Relaxed structures: Y2C3N6

The amount of Er in Y2C3N6 was varied, by putting it in place of one Y atom in cells of 44 and 22 atoms. In each cell the atoms and the lattice relaxed.

Y2C3N6 (C2/m), relaxed in PBEsol:
{"group": "C2/m", "cell": {"a": 14.129, "b": 3.748, "c": 5.209, "beta": 95.53}, "sites": [["C", "2a", 0, 0, 0], ["C", "4i", 0.1716, 0.5, 0.0951], ["N", "4i", 0.0128, 0, 0.2366], ["N", "4i", 0.156, 0.5, 0.862], ["N", "4i", 0.1905, 0.5, 0.3339], ["Y", "4i", 0.1342, 0, 0.5705]]}

Er substituting for Y in Y2C3N6 (C2/m), 25% Er, spin-polarized, relaxed in PBEsol:
22
Lattice="-0.5062 3.7407 5.1864 0.5062 3.7407 -5.1864 -7.0564 -1.8703 0.012" pbc="T T T"
C -6.549 1.87 -5.171
N -6.482 1.871 -3.944
N -4.037 3.733 -3.452
Y -1.601 3.74 -2.951
Er -4.937 1.871 -2.222
N -2.51 1.87 -1.723
N -0.049 3.742 -1.224
N -4.788 0 -0.714
N -4.789 3.741 -0.715
C -2.371 1.869 -0.485
C -2.372 5.612 -0.488
C -7.055 1.87 0.014
C -4.689 -0.003 0.496
C -4.691 3.744 0.495
N -2.277 1.867 0.725
N -2.27 5.614 0.721
N -7.004 1.869 1.243
N -4.545 3.748 1.734
Y -2.115 3.742 2.23
Y -5.452 1.87 2.964
N -3.023 1.87 3.46
N -0.566 3.74 3.963

Er substituting for Y in Y2C3N6 (C2/m), 25% Er, spin-polarized, relaxed in r2SCAN:
22
Lattice="-0.5242 3.7694 5.1889 0.5241 3.7693 -5.1888 -7.1361 -1.8846 0.0287" pbc="T T T"
C -6.606 1.887 -5.155
N -6.552 1.887 -3.934
N -4.082 3.757 -3.449
Y -1.611 3.768 -2.95
Er -4.99 1.886 -2.21
N -2.542 1.886 -1.71
N -0.029 3.767 -1.224
N -4.829 0.013 -0.698
N -4.833 3.757 -0.698
C -2.403 1.884 -0.479
C -2.399 5.654 -0.48
C -7.13 1.883 0.027
C -4.741 0.001 0.507
C -4.744 3.769 0.506
N -2.311 1.882 0.725
N -2.304 5.656 0.723
N -7.094 1.883 1.249
N -4.607 3.782 1.74
Y -2.144 3.77 2.237
Y -5.523 1.885 2.98
N -3.064 1.883 3.477
N -0.572 3.771 3.972
